Relaxed structures: amorphous Zr50Pt31N10Ti9

A learned potential made each cell by melting and quenching, and DFT then relaxed it at 0 K.

A cell of the glass, with its volume free (10 N, 31 Pt, 9 Ti and 50 Zr atoms), relaxed in r2SCAN:
100
Lattice="12.3004 0 0 0 12.3004 0 0 0 12.3004" pbc="T T T"
Pt 6.569 10.495 0.054
Zr 11.328 3.661 0.239
Zr 2.054 8.492 0.219
Zr 5.42 8.06 0.262
Zr 11.243 6.895 0.422
Zr 11.244 10.046 0.386
Zr 2.087 1.869 0.691
N 9.706 1.949 0.779
Zr 11.589 0.609 0.866
Zr 7.654 2.847 0.923
Zr 8.759 12.148 1.113
Zr 1.759 5.178 1.376
Ti 1.866 11.262 1.406
Pt 4.696 2.325 1.615
Zr 8.04 6.435 1.649
Pt 3.994 9.857 1.672
Zr 5.86 12.178 2.041
Zr 5.081 4.951 2.238
N 0.061 11.162 2.218
Zr 7.957 9.455 2.345
N 7.687 1.114 2.646
Pt 0.207 3.138 2.695
Pt 10.268 8.068 2.708
Zr 0.669 9.019 2.891
Zr 3.408 7.378 2.954
Pt 3.354 0.317 3.112
Zr 9.82 2.08 3.057
Pt 6.012 7.608 3.112
Pt 8.256 4.395 3.155
N 3.071 5.243 3.323
Zr 10.755 5.411 3.425
Zr 10.608 11.05 3.457
Zr 0.697 0.617 3.696
Zr 2.86 3.041 3.68
Zr 6.448 2.424 3.859
Ti 8.062 12.098 4.192
Zr 3.84 10.242 4.359
Zr 1.153 5.63 4.574
Pt 6.542 9.821 4.718
Pt 6.342 5.326 4.858
Zr 8.389 7.18 4.98
Pt 5.719 0.026 5.211
Ti 11.766 3.309 5.309
Zr 11.474 8.15 5.333
Pt 2.296 8.162 5.287
Pt 9.21 9.693 5.451
Zr 3.728 5.33 5.638
Pt 9.74 1.349 5.678
Zr 8.745 4.014 5.798
Zr 3.189 0.555 5.937
Pt 4.901 2.88 5.994
Zr 5.378 7.745 6.006
Pt 10.74 5.733 6.317
Pt 0.189 0.708 6.374
Zr 1.101 10.376 6.447
Ti 1.882 2.881 6.536
Ti 10.491 11.419 6.754
Zr 7.101 1.446 6.998
Zr 7.208 10.447 7.368
Ti 6.001 4.875 7.506
N 4.638 6.34 7.596
Zr 3.898 10.198 7.584
Zr 0.839 5.164 7.716
Ti 2.87 7.51 7.718
Pt 8.258 6.065 7.751
Pt 0.042 7.733 7.885
Zr 9.623 8.437 8.059
Zr 11.451 2.438 8.216
Pt 8.816 3.1 8.364
Pt 9.048 0.21 8.486
Zr 4.33 2.349 8.535
Pt 5.454 12.087 8.626
Zr 1.904 0.343 8.75
Zr 6.033 7.854 8.92
N 7.842 9.085 9.086
Pt 1.887 3.284 9.324
N 5.45 3.994 9.286
Zr 10.366 5.413 9.333
Zr 3.79 5.417 9.398
Zr 1.23 9.502 9.554
Zr 11.362 11.746 9.903
Ti 7.347 4.185 10.037
Pt 3.467 8.149 10.177
Pt 11.19 8.299 10.443
Zr 8.452 10.681 10.491
Ti 1.087 6.283 10.612
Pt 0.05 1.822 10.73
Pt 3.623 1.109 10.881
Zr 9.352 1.709 10.878
Zr 8.444 7.616 10.851
Zr 4.077 10.662 10.899
Zr 6.302 0.672 11.033
N 7.107 2.592 11.166
Pt 1.422 11.659 11.337
Zr 4.898 3.52 11.524
N 10.128 11.695 11.672
Pt 9.208 5.165 11.809
Pt 6.46 5.762 11.857
N 0.293 5.393 12.137
Pt 3.635 6.073 12.099

A cell of the glass, with its volume free (10 N, 31 Pt, 9 Ti and 50 Zr atoms), relaxed in r2SCAN:
100
Lattice="12.2524 0 0 0 12.2524 0 0 0 12.2524" pbc="T T T"
Pt 0.273 5.21 0.004
Zr 7.994 2.485 0.239
Pt 8.221 10.463 0.605
Ti 8.085 5.366 0.897
Pt 0.252 10.606 0.968
Zr 5.557 6.73 1.289
Pt 10.12 7.001 1.291
Pt 3.373 8.24 1.346
Ti 0.785 2.939 1.356
Pt 10.586 2.052 1.591
Zr 0.719 7.398 1.585
Zr 5.617 10.53 1.566
Pt 5.936 3.918 1.721
Zr 3.312 4.595 1.721
Zr 2.887 0.951 1.929
Zr 6.139 1.194 2.407
Zr 8.037 8.423 2.368
Zr 10.641 4.671 2.543
Zr 9.087 12.087 2.68
Zr 0.062 0.216 2.815
Pt 8.36 3.217 2.886
Pt 0.978 5.016 3.021
Zr 2.293 10.137 2.962
Zr 11.252 9.409 3.203
N 0.819 8.39 3.558
Pt 4.031 2.562 3.727
Zr 5.042 8.513 3.839
Pt 4.352 11.884 3.84
Pt 4.645 5.367 4.042
Zr 7.258 5.904 3.976
Pt 0.616 2.536 4.104
Pt 9.889 6.786 4.072
Zr 2.346 6.956 4.267
N 0.726 11.066 4.402
Ti 6.299 3.298 4.62
Zr 6.69 10.951 4.567
Pt 7.711 1.148 4.677
Pt 9.307 10.371 4.742
N 3.093 8.896 4.829
Zr 10.267 2.313 5.004
Zr 2.2 0.451 5.21
Ti 1.208 9.343 5.381
Zr 12.015 4.829 5.571
Ti 7.838 8.308 5.568
N 5.961 9.187 5.734
Zr 3.076 3.923 5.945
Zr 11.504 11.564 5.937
Ti 9.034 5.334 6.136
Zr 11.042 7.887 6.114
Zr 5.25 7.166 6.345
N 7.352 6.438 6.409
Zr 3.851 10.155 6.385
Zr 5.081 1.108 6.642
Pt 7.845 3.009 6.7
Pt 1.446 6.439 6.75
N 10.745 1.218 6.962
N 2.89 1.929 6.963
Zr 0.554 2.183 7.004
Zr 8.541 0.37 7.191
Pt 9.167 9.942 7.421
Zr 6.132 4.817 7.586
Zr 6.467 10.2 7.62
Pt 0.993 10.252 7.725
Pt 10.809 6.018 8.029
N 6.652 0.128 8.241
Zr 10.095 3.242 8.159
Zr 2.405 0.154 8.315
Pt 3.53 5.651 8.446
Zr 8.221 7.34 8.416
Ti 1.937 8.051 8.659
Zr 11.254 0.232 8.941
Zr 3.594 2.938 8.973
Zr 11.002 8.909 8.977
Zr 6.798 2.201 9.239
Zr 5.153 7.77 9.26
Zr 0.851 5.097 9.356
Pt 3.483 9.886 9.469
Pt 0.678 2.385 9.63
Zr 5.08 12.09 9.666
Pt 9.151 1.389 10.148
Zr 8.278 10.566 10.086
N 9.331 8.298 10.287
Pt 0.091 10.637 10.521
Pt 8.385 4.401 10.561
Zr 10.34 6.296 10.808
Pt 0.568 7.709 10.785
Zr 5.703 4.972 10.937
Zr 10.955 3.178 11.335
Zr 3.074 6.556 11.311
N 5.324 7.143 11.35
Zr 7.548 7.617 11.432
Zr 1.452 0.646 11.533
Pt 2.483 3.697 11.493
Ti 5.125 9.206 11.556
Pt 6.733 0.268 11.822
Ti 2.191 9.663 11.764
Zr 4.672 2.187 11.924
Zr 10.44 9.152 12.087
Pt 3.848 11.72 12.077
Zr 10.446 12.251 12.078

A cell of the glass, with its volume free (10 N, 31 Pt, 9 Ti and 50 Zr atoms), relaxed in r2SCAN:
100
Lattice="12.2687 0 0 0 12.2687 0 0 0 12.2687" pbc="T T T"
Zr 9.203 4.382 0.203
Ti 0.901 10.169 0.183
Zr 4.93 9.928 0.329
Pt 2.481 2.462 0.393
Zr 6.69 6.736 0.411
Zr 9.967 7.289 0.613
Zr 7.275 12.205 0.558
Pt 6.93 2.866 0.653
Pt 9.563 1.612 0.831
Zr 3.49 7.207 0.762
Pt 10.884 9.83 1.311
Zr 1.854 4.793 1.373
Pt 0.865 7.903 1.493
N 8.358 6.072 1.61
Ti 11.782 0.319 1.725
Pt 7.17 9.503 1.685
Zr 2.684 12.145 1.654
Pt 11.583 5.381 1.807
Zr 4.663 2.424 2.295
Pt 4.573 5.335 2.439
Pt 3.243 9.6 2.646
Zr 10.634 3.108 2.771
Zr 7.344 4.746 2.928
Zr 9.195 10.97 2.941
Ti 8.364 7.619 2.984
N 0.79 0.11 3.249
Zr 7.919 1.594 3.178
Zr 1.337 2.243 3.154
Zr 11.279 7.769 3.335
N 3.538 0.918 3.364
Zr 0.485 10.259 3.399
Zr 2.396 6.873 3.626
Zr 5.33 8.015 3.582
Zr 5.472 11.509 3.566
N 8.783 3.432 3.755
Pt 2.618 4.216 4.374
Zr 12.259 5.023 4.523
N 11.754 2.839 4.581
Pt 7.306 9.503 4.833
Zr 11.373 0.657 4.855
Zr 2.336 12.088 4.878
Pt 7.257 6.54 5.024
Ti 3.878 1.995 5.082
N 3.914 7.125 5.246
Pt 6.336 1.242 5.272
Zr 4.993 5.096 5.337
Pt 10.343 9.931 5.271
Zr 2.896 9.127 5.398
Ti 8.395 11.703 5.612
Zr 9.411 3.456 5.749
Pt 0.355 7.931 5.735
Zr 9.777 7.244 5.836
Zr 0.717 2.679 6.403
N 0.719 0.556 6.522
Zr 0.275 10.699 6.664
Zr 2.336 6.193 6.77
N 2.623 10.76 6.787
Pt 11.215 5.258 6.947
Zr 4.885 10.962 6.862
Zr 5.142 7.752 7
Pt 3.184 3.481 7.172
Pt 9.896 1.347 7.361
Zr 7.824 5.803 7.496
Ti 2.349 0.243 7.705
Pt 7.425 0.302 7.697
Zr 7.809 9.307 7.704
Zr 5.092 1.716 7.759
N 9.212 7.675 7.808
Pt 7.587 3.124 7.959
Zr 11.06 8.741 8.223
Zr 2.369 9 8.372
Zr 4.854 4.873 8.666
Pt 0.431 6.708 8.72
Zr 11.932 0.96 9.048
Pt 0.656 3.807 8.97
Zr 10.235 3.837 8.98
Ti 9.337 11.347 9.011
Pt 5.03 9.536 9.318
Pt 6.819 7.356 9.465
Pt 0.515 10.692 9.539
Zr 2.747 2.44 9.84
Zr 9.489 6.837 9.889
Zr 6.31 11.705 9.901
Pt 5.73 2.373 10.239
Zr 8.579 1.635 10.306
Zr 7.292 4.642 10.284
Zr 2.221 5.559 10.419
Zr 3.093 11.677 10.488
Ti 4.683 7.18 10.567
Pt 10.707 9.215 10.819
N 8.306 11.701 10.898
Pt 2.731 8.973 11.014
Pt 11.545 5.353 11.071
Ti 0.433 7.705 11.093
Zr 7.931 9.448 11.209
Pt 0.818 0.373 11.616
Zr 10.405 11.748 11.625
Zr 12.057 2.825 11.848
Zr 4.59 4.267 11.989
Pt 4.794 0.66 12.178

A cell of the glass, with its volume free (10 N, 31 Pt, 9 Ti and 50 Zr atoms), relaxed in r2SCAN:
100
Lattice="12.234 0 0 0 12.234 0 0 0 12.234" pbc="T T T"
Zr 3.058 5.005 0.009
Zr 0.684 7.307 0.043
Pt 1.886 11.501 0.148
Zr 7.431 0.599 0.226
Zr 8.045 9.756 0.246
Zr 11.141 1.394 0.584
Zr 2.53 1.992 0.7
Ti 3.439 9.282 0.725
N 4.253 3.474 1.235
Zr 0.161 4.295 1.34
Ti 8.177 7.011 1.338
Zr 8.765 3.686 1.489
Pt 5.33 11.132 1.454
Pt 9.532 11.715 1.592
Pt 10.767 6.385 1.788
Pt 3.759 6.899 1.825
Pt 1.049 9.363 1.815
N 11.021 2.846 2.024
Zr 5.697 4.998 2.122
N 8.073 8.895 2.348
Pt 0.009 11.803 2.316
Zr 5.084 1.688 2.394
Zr 10.367 9.206 2.423
Zr 5.894 8.584 2.615
Pt 7.925 1.524 2.873
Zr 2.712 11.658 2.851
N 2.859 1.659 2.998
Zr 1.24 6.921 3.047
Zr 2.797 4.058 3.082
Zr 0.671 1.897 3.457
Zr 7.703 11.076 3.534
Ti 10.146 2.773 3.713
Ti 9.333 5.486 3.655
Pt 3.128 8.947 3.733
Pt 5.027 11.113 4.211
Pt 6.775 6.264 4.275
Ti 3.945 6.553 4.536
Pt 11.13 7.188 4.495
Zr 8.545 8.285 4.544
Zr 10.576 12.095 4.464
Zr 0.234 9.675 4.586
N 9.664 10.183 4.574
N 2.076 5.653 4.708
Pt 4.939 4.117 4.802
Pt 6.058 1.476 4.886
Zr 0.018 4.625 4.881
Zr 7.657 3.606 5.121
Zr 3.38 1.621 5.198
N 9.907 4.235 5.174
Pt 0.954 0.096 5.714
Pt 8.543 0.959 5.887
Zr 5.915 8.988 5.897
Zr 3.025 10.48 5.939
Zr 1.199 7.22 6.235
Ti 2.832 4.498 6.349
Ti 8.976 10.577 6.526
Zr 9.39 5.895 6.615
Zr 10.395 2.798 6.748
Zr 5.966 11.919 6.778
Pt 3.701 7.766 6.904
Pt 10.819 8.511 6.858
Zr 6.029 5.953 6.979
N 7.477 4.432 7.075
Ti 1.103 2.194 7.238
N 3.166 2.594 7.279
Zr 5.394 2.873 7.43
Pt 8.082 8.263 7.447
Pt 0.578 4.826 7.563
Zr 0.48 10.334 7.679
Pt 11.231 0.466 7.926
Zr 3.302 0.503 8.136
Zr 8.492 0.755 8.634
Zr 4.187 9.818 8.783
Pt 10.383 4.853 8.868
N 2.261 10.973 8.883
Pt 5.783 7.721 9.038
Zr 7.847 3.975 9.078
Zr 11.559 7.4 9.113
Zr 3.086 6.573 9.208
Zr 7.142 10.384 9.209
Pt 5.768 0.953 9.362
Zr 10.029 9.995 9.397
Zr 2.95 3.165 9.525
Pt 5.188 4.919 9.683
Ti 10.786 2.403 9.764
Zr 0.854 0.26 9.98
Zr 8.196 7.269 10.059
Zr 0.665 5.112 10.237
Zr 1.764 9.317 10.325
Pt 9.627 12.082 10.952
Pt 0.686 2.728 11.166
Pt 8.733 2.576 11.267
Pt 5.495 9.655 11.3
Zr 4.297 12.121 11.384
Zr 10.119 5.302 11.471
Zr 5.443 2.975 11.612
Pt 7.363 5.06 11.782
Zr 5.447 7.032 11.786
Pt 10.157 8.066 11.758
Zr 11.626 10.378 12.053

A cell of the glass, with its volume free (10 N, 31 Pt, 9 Ti and 50 Zr atoms), relaxed in r2SCAN:
100
Lattice="12.2408 0 0 0 12.2408 0 0 0 12.2408" pbc="T T T"
Pt 3.51 2.998 0.297
Ti 10.063 2.345 0.403
Zr 8.415 4.945 0.37
Pt 11.022 12.228 0.469
Zr 8.769 8.077 0.594
Pt 1.059 6.48 0.808
N 11.868 3.249 1.103
Zr 8.353 11.465 1.118
Zr 5.564 1.188 1.471
Pt 10.74 6.617 1.53
Zr 3.695 7.051 1.495
Pt 6.103 5.758 1.628
Pt 1.872 9.311 1.831
Zr 1.55 4.106 1.908
Zr 11.434 9.703 2.001
Zr 2.576 11.907 1.994
Zr 6.344 8.535 2.394
Ti 10.67 4.249 2.463
Pt 4.724 3.669 2.568
Pt 5.167 10.927 2.621
Zr 11.844 1.655 2.733
Zr 8.473 2.29 2.932
Pt 8.431 5.445 3.061
Pt 8.826 9.393 3.071
Pt 10.149 11.842 3.32
Pt 2.382 1.96 3.35
Zr 1.264 6.682 3.56
Ti 3.345 9.342 3.804
Zr 7.377 11.729 3.915
N 10.562 2.888 4.094
Zr 10.325 7.022 4.134
Pt 4.743 7.136 4.117
Zr 5.128 1.791 4.478
Pt 0.559 8.995 4.474
Zr 3.242 4.545 4.618
Zr 6.339 4.942 4.555
Zr 0.826 11.548 4.579
Pt 3.644 11.774 4.842
Pt 7.566 7.494 4.951
Zr 0.065 4.203 5.055
Zr 9.312 4.155 5.416
Zr 10.221 9.905 5.431
Zr 10.446 1.146 5.536
Zr 5.669 9.575 5.616
Pt 7.357 2.219 5.722
N 1.659 5.749 5.664
Zr 2.275 1.7 6.014
N 10.726 5.66 6.103
Zr 3.129 7.349 6.26
Zr 0.112 7.121 6.494
Ti 9.26 6.923 6.908
Ti 4.76 3.418 6.991
Zr 2.893 10.295 7.028
Zr 7.672 12.101 6.987
Pt 8.03 9.341 7.136
Pt 0.358 11.746 7.124
Pt 7.214 4.595 7.156
Pt 12.192 2.416 7.35
N 4.615 8.731 7.372
Zr 2.096 4.501 7.541
Zr 6.069 7.017 7.469
Ti 4.741 0.647 7.708
N 1.772 8.276 7.741
Pt 9.386 1.939 7.879
N 3.285 2.211 7.863
Zr 10.941 4.62 8.185
Zr 10.245 11.025 8.189
Pt 10.749 8.126 8.615
Zr 5.749 10.137 8.745
N 6.496 0.102 8.765
Ti 0.674 9.569 8.785
Zr 1.87 0.864 8.935
Zr 6.906 2.436 8.895
Ti 0.758 6.759 9.27
Zr 3.544 7.917 9.272
Pt 5.216 5.087 9.375
Zr 8.043 5.496 9.547
Zr 8.344 8.489 9.742
Zr 3.896 2.781 9.847
Pt 0.891 3.744 9.812
Pt 3.206 10.722 9.794
Zr 11.156 1.326 9.874
Zr 8.367 12.227 10.175
Pt 9.373 3.372 10.327
Zr 5.552 0.288 10.719
Zr 2.812 5.451 11.112
Zr 10.42 10.087 11.105
N 8.114 6.779 11.212
Pt 11.413 7.561 11.228
Zr 5.907 7.087 11.427
Zr 0.883 11.33 11.357
N 3.762 7.645 11.509
Zr 1.662 8.525 11.5
Pt 6.966 9.989 11.513
Zr 11.521 4.793 11.709
Pt 3.206 0.427 11.79
Ti 5.728 3.967 11.936
Pt 7.456 2.038 12.027
Zr 0.963 2.086 11.96
Zr 4.402 9.831 12.22

A cell of the glass, with its volume free (10 N, 31 Pt, 9 Ti and 50 Zr atoms), relaxed in r2SCAN:
100
Lattice="12.2587 0 0 0 12.2587 0 0 0 12.2587" pbc="T T T"
Ti 3.292 10.337 0.093
Pt 4.965 2.616 0.531
Zr 5.334 5.225 0.606
Pt 6.622 7.545 0.627
Pt 9.024 9.165 0.902
Pt 0.849 11.362 0.877
Zr 2.967 0.846 1.019
Pt 10.488 2.747 1.032
Zr 12.214 4.836 1.127
N 4.461 11.523 1.298
Pt 3.733 8.202 1.403
Pt 7.864 11.652 1.414
Zr 7.576 2.752 1.52
Zr 8.556 5.789 1.527
Ti 10.978 7.515 1.479
Zr 5.871 9.858 1.689
N 0.686 6.903 1.76
Pt 2.204 3.229 1.904
Zr 10.544 11.118 2.105
Zr 2.588 5.95 2.372
Zr 1.075 9.034 2.42
N 10.527 5.783 2.558
Zr 0.122 1.384 2.67
Zr 5.815 0.452 2.766
Pt 9.353 1.238 3.117
Ti 10.106 3.876 3.343
Zr 5.591 6.879 3.278
Zr 3.306 10.889 3.251
Zr 4.844 3.325 3.373
Zr 7.991 8.66 3.439
Pt 10.667 8.969 3.671
Pt 7.27 4.746 3.791
Pt 2.881 1.197 3.851
Zr 0.041 6.448 3.911
Ti 9.505 6.525 4.304
N 1.892 9.744 4.396
Zr 1.67 3.773 4.523
Ti 7.503 2.231 4.637
N 2.074 5.829 4.568
Zr 8.149 11.483 4.732
Zr 2.985 7.761 4.757
Pt 10.999 11.596 4.77
Ti 5.536 9.661 5.063
N 5.078 7.734 5.217
Pt 11.404 4.375 5.416
N 7.472 9.399 5.542
Zr 0.227 9.214 5.594
Zr 5.013 0.385 5.794
Zr 1.022 0.639 5.816
Zr 10.286 1.9 5.812
Ti 8.798 4.639 5.961
Pt 3.666 2.691 6.123
Zr 6.842 6.995 6.185
Zr 9.422 8.772 6.307
Zr 2.848 10.503 6.295
Ti 5.979 3.794 6.385
Zr 1.486 6.017 6.835
Pt 11.169 6.751 6.825
Pt 7.678 0.999 6.926
Pt 4.137 5.465 6.962
N 4.885 10.393 6.969
Pt 0.865 3.069 7.085
N 7.389 5.085 7.401
Zr 10.248 11.467 7.409
Zr 6.965 10.454 7.531
Zr 4.265 8.134 7.607
Pt 0.583 10.852 7.822
Pt 2.668 0.605 8.024
Pt 10.656 4.065 7.996
Zr 8.161 3.244 8.407
Zr 8.986 6.332 8.446
Zr 3.004 3.451 8.608
Zr 5.542 1.582 8.801
Zr 11.721 1.666 8.819
Zr 11.849 8.397 8.923
Zr 5.838 5.429 9.018
Pt 6.727 8.106 8.998
Pt 9.28 9.461 9.127
Zr 4.387 10.985 9.139
Ti 8.143 0.295 9.433
Pt 2.91 6.129 9.548
N 6.345 11.722 9.597
Zr 0.354 4.804 9.739
Pt 2.381 9.094 9.763
Pt 10.808 11.748 10.042
Zr 1.468 11.639 10.284
Pt 3.385 1.427 10.621
Pt 7.414 2.365 10.862
Zr 4.636 7.941 10.92
Zr 7.33 10.145 10.92
Zr 9.884 4.064 11.014
Zr 8.856 7.547 11.112
Pt 7.464 5.154 11.174
Pt 11.209 6.523 11.209
Zr 0.358 1.98 11.723
Zr 2.691 4.172 11.654
Zr 11.409 9.754 11.688
Zr 5.792 0.2 11.805
Zr 1.474 7.362 11.877
Zr 9.405 0.698 11.973
